Relaxed structures: Fd-3m YRh2(110) on Fm-3m Cs2PtCl6(110)

2 cells of YRh2(110) on 1 of Cs2PtCl6(110), with [001] along [1-10]; the film is strained by −4.0% and −4.0% in the plane and +4.2% along its normal. The learned potential PET-MAD placed the film on the substrate, for up to three pairs of terminations. DFT then relaxed up to 6 Å on each side of the interface, with the rest of the substrate held and the rest of the film rigid, and the same atoms of each slab alone.

The interface (36 Cl, 12 Cs, 6 Pt, 40 Rh and 20 Y atoms), relaxed in r2SCAN+rVV10:
114
Lattice="7.1792 0 0 0 10.153 0 0 0 50.4" pbc="T T F"
Cl 1.934 5.071 7.43
Cl 5.24 5.074 7.425
Cs 0.004 2.634 9.088
Cl 3.589 2.735 9.068
Pt 3.588 5.075 9.069
Cl 3.586 7.416 9.065
Cs 0 7.516 9.092
Cl 1.934 5.073 10.74
Cl 5.246 5.074 10.736
Cl 1.645 -0.001 10.984
Cl 5.535 10.151 10.985
Pt 0.001 0.001 12.652
Cl 0 2.339 12.652
Cs 3.59 2.548 12.664
Cs 3.593 7.604 12.661
Cl 0 7.816 12.655
Cl 1.654 0 14.309
Cl 5.526 0 14.309
Cl 1.936 5.077 14.591
Cl 5.243 5.077 14.591
Cs 0 2.538 16.245
Cl 3.59 2.738 16.245
Pt 3.59 5.077 16.245
Cl 3.59 7.415 16.245
Cs 0 7.615 16.245
Cl 1.936 5.077 17.899
Cl 5.243 5.077 17.899
Cl 1.654 0 18.181
Cl 5.526 0 18.181
Pt 0 0 19.835
Cl 0 2.339 19.835
Cs 3.59 2.538 19.835
Cs 3.59 7.615 19.835
Cl 0 7.814 19.835
Cl 1.654 0 21.489
Cl 5.526 0 21.489
Cl 1.936 5.077 21.771
Cl 5.243 5.077 21.771
Cs 7.177 2.532 23.366
Cl 3.586 2.741 23.442
Pt 3.585 5.084 23.446
Cl 3.587 7.427 23.43
Cs 0.006 7.632 23.369
Cl 1.883 5.093 25.126
Cl 5.267 5.092 25.145
Cl 5.461 10.141 25.176
Cl 1.594 0.055 25.471
Pt 6.959 0.08 26.91
Cs 3.538 2.607 26.881
Cs 3.541 7.612 26.874
Cl 5.169 0.045 28.399
Cl 0.263 7.073 28.58
Cl 1.211 0.27 28.78
Cl 7.01 3.533 28.823
Y 6.322 5.735 30.587
Y 6.358 0.873 30.679
Y 1.297 8.346 30.722
Rh 3.867 4.585 30.847
Rh 3.852 9.668 30.836
Y 1.396 3.32 30.9
Rh 3.873 7.128 30.912
Rh 3.848 2.053 30.963
Rh 5.651 8.415 32.124
Rh 2.124 0.74 32.23
Rh 5.598 3.326 32.233
Rh 2.118 5.835 32.182
Rh 0.285 2.043 33.449
Rh 0.276 7.113 33.401
Rh 0.288 4.581 33.47
Y 4.835 5.868 33.538
Rh 0.277 9.656 33.462
Y 4.823 0.754 33.569
Y 2.966 3.31 33.639
Y 2.931 8.386 33.558
Rh 2.05 0.772 34.904
Rh 5.702 3.312 34.911
Rh 2.064 5.861 34.882
Rh 5.682 8.375 34.874
Y 6.533 0.774 36.271
Rh 3.871 2.041 36.271
Y 1.206 3.312 36.271
Rh 3.87 4.579 36.27
Y 6.533 5.85 36.271
Rh 3.871 7.117 36.271
Y 1.206 8.389 36.271
Rh 3.87 9.655 36.27
Rh 2.075 0.776 37.646
Rh 5.666 3.311 37.647
Rh 2.075 5.852 37.646
Rh 5.666 8.387 37.647
Rh 0.279 2.039 39.021
Rh 0.283 4.579 39.024
Rh 0.279 7.115 39.021
Rh 0.283 9.655 39.024
Y 4.801 0.774 39.071
Y 2.938 3.312 39.071
Y 4.801 5.851 39.071
Y 2.938 8.389 39.071
Rh 2.036 0.774 40.382
Rh 5.707 3.311 40.378
Rh 2.036 5.851 40.382
Rh 5.707 8.387 40.378
Rh 3.874 2.039 41.725
Rh 3.867 4.576 41.722
Rh 3.874 7.116 41.725
Rh 3.867 9.652 41.722
Y 6.434 0.772 41.956
Y 1.306 3.311 41.956
Y 6.434 5.848 41.956
Y 1.306 8.388 41.956
Rh 1.885 0.772 42.962
Rh 5.866 3.309 42.959
Rh 1.885 5.848 42.962
Rh 5.866 8.385 42.959

The slab of Fm-3m Cs2PtCl6(110) alone (36 Cl, 12 Cs and 6 Pt atoms), relaxed in r2SCAN+rVV10:
54
Lattice="7.1792 0 0 0 10.153 0 0 0 34.56" pbc="T T F"
Cl 1.934 5.071 6.673
Cl 5.24 5.074 6.669
Cs 0.004 2.634 8.332
Cl 3.589 2.735 8.312
Pt 3.588 5.075 8.313
Cl 3.586 7.416 8.309
Cs 0 7.516 8.336
Cl 1.934 5.073 9.983
Cl 5.246 5.074 9.979
Cl 1.645 -0.001 10.228
Cl 5.535 10.151 10.229
Pt 0.001 0.001 11.896
Cl 0 2.339 11.896
Cs 3.59 2.548 11.908
Cs 3.593 7.604 11.905
Cl 0 7.816 11.899
Cl 1.654 0 13.553
Cl 5.526 0 13.553
Cl 1.936 5.077 13.835
Cl 5.243 5.077 13.835
Cs 0 2.538 15.489
Cl 3.59 2.738 15.489
Pt 3.59 5.077 15.489
Cl 3.59 7.415 15.489
Cs 0 7.615 15.489
Cl 1.936 5.077 17.143
Cl 5.243 5.077 17.143
Cl 1.654 0 17.425
Cl 5.526 0 17.425
Pt 0 0 19.079
Cl 0 2.339 19.079
Cs 3.59 2.538 19.079
Cs 3.59 7.615 19.079
Cl 0 7.814 19.079
Cl 1.654 0 20.732
Cl 5.526 0 20.732
Cl 1.936 5.077 21.014
Cl 5.243 5.077 21.014
Cs 0.001 2.531 22.664
Cl 3.59 2.739 22.67
Pt 3.59 5.077 22.671
Cl 3.591 7.415 22.669
Cs 0.002 7.623 22.664
Cl 1.945 5.078 24.334
Cl 5.237 5.078 24.333
Cl 1.666 0.001 24.563
Cl 5.526 0.001 24.564
Pt 0.007 0.002 26.233
Cl 0.007 2.342 26.224
Cs 3.596 2.434 26.223
Cs 3.598 7.725 26.223
Cl 0.007 7.816 26.228
Cl 1.655 0.004 27.869
Cl 5.539 0.004 27.871

The strained slab of Fd-3m YRh2(110) alone (40 Rh and 20 Y atoms), relaxed in r2SCAN+rVV10:
60
Lattice="7.1792 0 0 0 10.153 0 0 0 25.6" pbc="T T F"
Y 6.388 0.779 6.753
Rh 3.87 2.046 6.784
Y 1.359 3.317 6.752
Rh 3.875 4.585 6.785
Y 6.388 5.855 6.753
Rh 3.87 7.123 6.785
Y 1.358 8.393 6.753
Rh 3.876 9.661 6.786
Rh 2.067 0.774 8.025
Rh 5.678 3.311 8.024
Rh 2.067 5.851 8.025
Rh 5.678 8.388 8.025
Rh 0.294 2.061 9.387
Rh 0.271 4.599 9.384
Rh 0.294 7.137 9.387
Rh 0.271 9.675 9.384
Y 4.79 0.779 9.483
Y 2.953 3.317 9.483
Y 4.79 5.856 9.483
Y 2.954 8.394 9.484
Rh 2.087 0.776 10.775
Rh 5.657 3.315 10.774
Rh 2.087 5.852 10.775
Rh 5.657 8.392 10.774
Y 6.534 0.78 12.175
Rh 3.873 2.047 12.174
Y 1.207 3.318 12.175
Rh 3.871 4.584 12.174
Y 6.534 5.856 12.175
Rh 3.873 7.123 12.174
Y 1.207 8.395 12.175
Rh 3.871 9.661 12.174
Rh 2.077 0.781 13.549
Rh 2.077 5.858 13.549
Rh 5.667 3.316 13.55
Rh 5.667 8.393 13.55
Rh 0.28 2.045 14.924
Rh 0.285 4.585 14.927
Rh 0.28 7.121 14.924
Rh 0.285 9.661 14.927
Y 4.802 0.78 14.974
Y 2.939 3.318 14.973
Y 4.802 5.856 14.974
Y 2.939 8.395 14.973
Rh 2.038 0.78 16.285
Rh 5.708 3.316 16.281
Rh 2.038 5.856 16.285
Rh 5.708 8.393 16.281
Rh 3.875 2.045 17.629
Rh 3.868 4.582 17.625
Rh 3.875 7.121 17.629
Rh 3.868 9.658 17.625
Y 6.436 0.777 17.859
Y 1.308 3.317 17.859
Y 6.436 5.854 17.859
Y 1.308 8.393 17.859
Rh 1.887 0.778 18.865
Rh 5.868 3.314 18.862
Rh 1.887 5.854 18.865
Rh 5.868 8.391 18.862

The interface (36 Cl, 12 Cs, 6 Pt, 40 Rh and 20 Y atoms), relaxed in r2SCAN+rVV10:
114
Lattice="7.1792 0 0 0 10.153 0 0 0 50.4" pbc="T T F"
Cl 1.934 5.071 7.348
Cl 5.24 5.074 7.343
Cs 0.004 2.634 9.006
Cl 3.589 2.735 8.987
Pt 3.588 5.075 8.987
Cl 3.586 7.416 8.983
Cs 0 7.516 9.011
Cl 1.934 5.073 10.658
Cl 5.246 5.074 10.654
Cl 1.645 -0.001 10.903
Cl 5.535 10.151 10.903
Pt 0.001 0.001 12.571
Cl 0 2.339 12.57
Cs 3.59 2.548 12.583
Cs 3.593 7.604 12.58
Cl 0 7.816 12.573
Cl 1.654 0 14.228
Cl 5.526 0 14.228
Cl 1.936 5.077 14.51
Cl 5.243 5.077 14.51
Cs 0 2.538 16.164
Cl 3.59 2.738 16.164
Pt 3.59 5.077 16.164
Cl 3.59 7.415 16.164
Cs 0 7.615 16.164
Cl 1.936 5.077 17.817
Cl 5.243 5.077 17.817
Cl 1.654 0 18.099
Cl 5.526 0 18.099
Pt 0 0 19.753
Cl 0 2.339 19.753
Cs 3.59 2.538 19.753
Cs 3.59 7.615 19.753
Cl 0 7.814 19.753
Cl 1.654 0 21.407
Cl 5.526 0 21.407
Cl 1.936 5.077 21.689
Cl 5.243 5.077 21.689
Cs 0.014 2.529 23.282
Cl 3.584 2.723 23.343
Cs 0.015 7.611 23.285
Pt 3.586 5.071 23.364
Cl 3.599 7.416 23.359
Cl 1.884 5.083 25.043
Cl 5.603 0.004 25.111
Cl 5.262 5.051 25.065
Cl 1.704 10.05 25.431
Cs 3.445 2.554 26.757
Cs 3.583 7.565 26.801
Pt 7.081 10.095 26.869
Cl 5.279 0.08 28.279
Cl 0.265 6.581 28.369
Cl 0.194 3.24 28.466
Cl 1.256 10.006 28.821
Rh 5.53 2.163 29.766
Rh 5.639 7.382 29.78
Y 6.333 4.814 30.55
Y 1.254 7.373 30.741
Y 1.212 2.229 30.76
Y 6.301 9.86 30.852
Rh 3.725 3.573 31.035
Rh 3.732 6.056 31.019
Rh 3.689 0.983 31.115
Rh 3.718 8.637 31.072
Rh 1.813 4.818 32.204
Rh 5.502 2.298 32.367
Rh 5.479 7.327 32.392
Rh 1.864 9.861 32.372
Rh 0.107 3.542 33.64
Y 4.657 4.805 33.597
Rh 0.072 0.997 33.667
Y 2.741 2.288 33.664
Rh 0.097 6.074 33.652
Y 2.741 7.326 33.663
Rh 0.061 8.615 33.696
Y 4.61 9.888 33.7
Rh 5.463 2.28 35.046
Rh 1.898 4.809 35.03
Rh 5.452 7.33 35.052
Rh 1.867 9.884 35.06
Rh 3.68 0.998 36.42
Y 1.015 2.269 36.421
Rh 3.679 3.535 36.42
Y 6.342 4.807 36.421
Rh 3.68 6.074 36.42
Y 1.015 7.346 36.421
Rh 3.679 8.612 36.42
Y 6.342 9.884 36.421
Rh 5.497 2.267 37.76
Rh 1.877 4.807 37.806
Rh 5.497 7.343 37.76
Rh 1.877 9.884 37.806
Y 2.756 2.266 39.144
Y 2.756 7.343 39.144
Rh 0.085 0.99 39.211
Rh 0.092 3.533 39.207
Y 4.615 4.806 39.159
Rh 0.085 6.066 39.211
Rh 0.092 8.609 39.207
Y 4.615 9.882 39.159
Rh 5.448 2.268 40.473
Rh 5.448 7.345 40.473
Rh 1.875 4.801 40.569
Rh 1.875 9.878 40.569
Rh 3.692 0.985 41.83
Rh 3.687 3.541 41.836
Rh 3.692 6.062 41.83
Rh 3.687 8.617 41.836
Y 1.153 2.262 41.957
Y 6.238 4.801 42.003
Y 1.153 7.338 41.957
Y 6.238 9.877 42.003
Rh 5.776 2.262 43.05
Rh 5.776 7.339 43.05

The strained slab of Fd-3m YRh2(110) alone (40 Rh and 20 Y atoms), relaxed in r2SCAN+rVV10:
60
Lattice="7.1792 0 0 0 10.153 0 0 0 26.88" pbc="T T F"
Rh 5.792 2.266 6.795
Rh 5.792 7.343 6.795
Y 1.162 2.267 7.897
Y 6.256 4.805 7.851
Y 1.163 7.343 7.897
Y 6.256 9.882 7.851
Rh 3.722 0.994 8.052
Rh 3.721 3.54 8.052
Rh 3.722 6.071 8.052
Rh 3.721 8.617 8.052
Rh 1.868 4.805 9.276
Rh 1.868 9.881 9.276
Rh 5.486 2.267 9.406
Rh 5.486 7.343 9.406
Rh 0.112 1 10.693
Y 2.768 2.267 10.687
Rh 0.11 3.536 10.693
Y 4.631 4.806 10.698
Rh 0.111 6.077 10.693
Y 2.768 7.344 10.687
Rh 0.11 8.613 10.693
Y 4.631 9.882 10.698
Rh 1.918 4.806 12.046
Rh 1.918 9.882 12.046
Rh 5.476 2.267 12.071
Rh 5.476 7.344 12.07
Rh 3.702 0.997 13.446
Y 1.037 2.268 13.447
Rh 3.701 3.534 13.446
Y 6.364 4.806 13.447
Rh 3.702 6.073 13.446
Y 1.037 7.345 13.447
Rh 3.701 8.611 13.446
Y 6.364 9.883 13.447
Rh 5.519 2.266 14.786
Rh 1.899 4.806 14.831
Rh 5.519 7.342 14.786
Rh 1.899 9.883 14.831
Rh 0.107 0.988 16.236
Y 2.778 2.265 16.169
Rh 0.114 3.532 16.232
Y 4.637 4.805 16.184
Rh 0.107 6.065 16.236
Y 2.778 7.342 16.169
Rh 0.114 8.608 16.232
Y 4.637 9.881 16.184
Rh 5.47 2.267 17.499
Rh 5.47 7.344 17.499
Rh 1.897 4.8 17.595
Rh 1.897 9.877 17.595
Rh 3.714 0.984 18.855
Rh 3.708 3.54 18.862
Rh 3.714 6.061 18.855
Rh 3.708 8.617 18.862
Y 1.175 2.261 18.982
Y 6.26 4.8 19.029
Y 1.175 7.337 18.982
Y 6.26 9.876 19.029
Rh 5.798 2.261 20.076
Rh 5.798 7.338 20.076

The interface (36 Cl, 12 Cs, 6 Pt, 40 Rh and 20 Y atoms), relaxed in r2SCAN+rVV10:
114
Lattice="7.1792 0 0 0 10.153 0 0 0 50.4" pbc="T T F"
Cl 1.934 5.071 7.662
Cl 5.24 5.074 7.657
Cs 0.004 2.634 9.32
Cl 3.589 2.735 9.301
Pt 3.588 5.075 9.301
Cl 3.586 7.416 9.297
Cs 0 7.516 9.325
Cl 1.934 5.073 10.972
Cl 5.246 5.074 10.968
Cl 1.645 -0.001 11.217
Cl 5.535 10.151 11.217
Pt 0.001 0.001 12.885
Cl 0 2.339 12.884
Cs 3.59 2.548 12.897
Cs 3.593 7.604 12.894
Cl 0 7.816 12.887
Cl 1.654 0 14.542
Cl 5.526 0 14.542
Cl 1.936 5.077 14.824
Cl 5.243 5.077 14.824
Cs 0 2.538 16.478
Cl 3.59 2.738 16.478
Pt 3.59 5.077 16.478
Cl 3.59 7.415 16.478
Cs 0 7.615 16.478
Cl 1.936 5.077 18.131
Cl 5.243 5.077 18.131
Cl 1.654 0 18.413
Cl 5.526 0 18.413
Pt 0 0 20.067
Cl 0 2.339 20.067
Cs 3.59 2.538 20.067
Cs 3.59 7.615 20.067
Cl 0 7.814 20.067
Cl 1.654 0 21.721
Cl 5.526 0 21.721
Cl 1.936 5.077 22.003
Cl 5.243 5.077 22.003
Cs 7.174 2.543 23.579
Cs 0.005 7.61 23.579
Cl 3.602 2.743 23.677
Pt 3.589 5.077 23.688
Cl 3.577 7.41 23.677
Cl 1.901 5.046 25.386
Cl 5.276 5.105 25.387
Cl 1.658 0.091 25.463
Cl 5.52 10.062 25.462
Cs 3.734 2.528 27.131
Cs 3.44 7.623 27.132
Pt 7.178 10.152 27.051
Cl 1.651 0.213 28.663
Cl 5.524 9.938 28.662
Cl 6.969 3.052 29.204
Cl 0.204 7.097 29.204
Rh 5.412 1.282 30.537
Rh 1.762 8.867 30.537
Rh 1.673 3.834 30.587
Rh 5.5 6.312 30.586
Y 1.029 1.274 31.381
Y 6.145 8.874 31.375
Y 6.158 3.823 31.692
Y 1.016 6.325 31.691
Rh 3.577 2.551 31.849
Rh 3.586 5.074 31.811
Rh 3.598 7.597 31.848
Rh 3.587 10.151 31.786
Rh 5.415 1.277 33.18
Rh 1.785 3.807 33.231
Rh 5.39 6.34 33.231
Rh 1.76 8.87 33.181
Y 2.626 1.249 34.415
Y 4.55 8.898 34.413
Rh 7.171 2.536 34.547
Y 4.498 3.79 34.513
Rh 7.176 5.073 34.544
Y 2.676 6.357 34.514
Rh 0.005 7.609 34.546
Rh 7.177 10.149 34.491
Rh 5.381 1.268 35.904
Rh 1.793 3.803 35.905
Rh 5.381 6.345 35.904
Rh 1.793 8.88 35.905
Y 0.922 1.267 37.284
Rh 3.586 2.533 37.283
Y 6.249 3.805 37.284
Rh 3.588 5.072 37.283
Y 0.922 6.343 37.284
Rh 3.586 7.609 37.283
Y 6.249 8.881 37.284
Rh 3.588 10.148 37.283
Rh 5.404 1.265 38.668
Rh 1.77 3.804 38.665
Rh 5.404 6.341 38.668
Rh 1.77 8.881 38.665
Y 2.666 1.261 39.962
Y 4.505 3.799 39.963
Y 2.666 6.338 39.962
Y 4.505 8.875 39.963
Rh 0.008 2.521 40.097
Rh 7.169 5.058 40.095
Rh 0.008 7.597 40.097
Rh 7.169 10.135 40.095
Rh 5.354 1.264 41.423
Rh 1.826 3.802 41.422
Rh 5.354 6.34 41.423
Rh 1.826 8.878 41.422
Y 1.067 1.256 42.698
Rh 3.584 2.527 42.719
Y 6.109 3.796 42.697
Rh 3.594 5.065 42.721
Y 1.067 6.333 42.698
Rh 3.584 7.604 42.719
Y 6.109 8.872 42.697
Rh 3.594 10.142 42.721

The strained slab of Fd-3m YRh2(110) alone (40 Rh and 20 Y atoms), relaxed in r2SCAN+rVV10:
60
Lattice="7.1792 0 0 0 10.153 0 0 0 25.6" pbc="T T F"
Rh 5.555 1.267 6.722
Rh 1.62 3.805 6.722
Rh 5.555 6.343 6.722
Rh 1.62 8.882 6.722
Y 1.001 1.267 7.774
Y 6.174 3.805 7.775
Y 1.001 6.343 7.774
Y 6.174 8.882 7.775
Rh 3.587 2.536 7.97
Rh 3.587 5.075 7.969
Rh 3.587 7.613 7.97
Rh 3.587 10.151 7.969
Rh 5.403 1.267 9.337
Rh 1.772 3.805 9.337
Rh 5.403 6.343 9.337
Rh 1.772 8.882 9.337
Y 2.661 1.267 10.623
Y 4.513 3.805 10.623
Y 2.661 6.343 10.623
Y 4.513 8.882 10.623
Rh 7.177 2.536 10.687
Rh 7.177 5.074 10.689
Rh 7.177 7.612 10.687
Rh 7.177 10.15 10.689
Rh 5.381 1.269 12.05
Rh 5.381 6.346 12.05
Rh 1.793 3.804 12.051
Rh 1.793 8.881 12.051
Y 0.922 1.268 13.431
Rh 3.586 2.534 13.43
Y 6.249 3.806 13.431
Rh 3.588 5.072 13.43
Y 0.922 6.344 13.431
Rh 3.586 7.61 13.43
Y 6.249 8.882 13.431
Rh 3.588 10.149 13.43
Rh 5.404 1.266 14.814
Rh 1.77 3.805 14.812
Rh 5.404 6.342 14.814
Rh 1.77 8.881 14.812
Y 2.666 1.262 16.108
Y 4.505 3.8 16.109
Y 2.666 6.338 16.108
Y 4.505 8.876 16.109
Rh 0.008 2.522 16.243
Rh 7.169 5.059 16.241
Rh 0.008 7.598 16.243
Rh 7.169 10.136 16.241
Rh 5.354 1.265 17.57
Rh 1.826 3.802 17.568
Rh 5.354 6.341 17.57
Rh 1.826 8.879 17.568
Y 1.067 1.257 18.844
Y 6.109 3.797 18.844
Y 1.067 6.333 18.844
Y 6.109 8.873 18.844
Rh 3.584 2.528 18.866
Rh 3.594 5.066 18.867
Rh 3.584 7.604 18.866
Rh 3.594 10.142 18.867
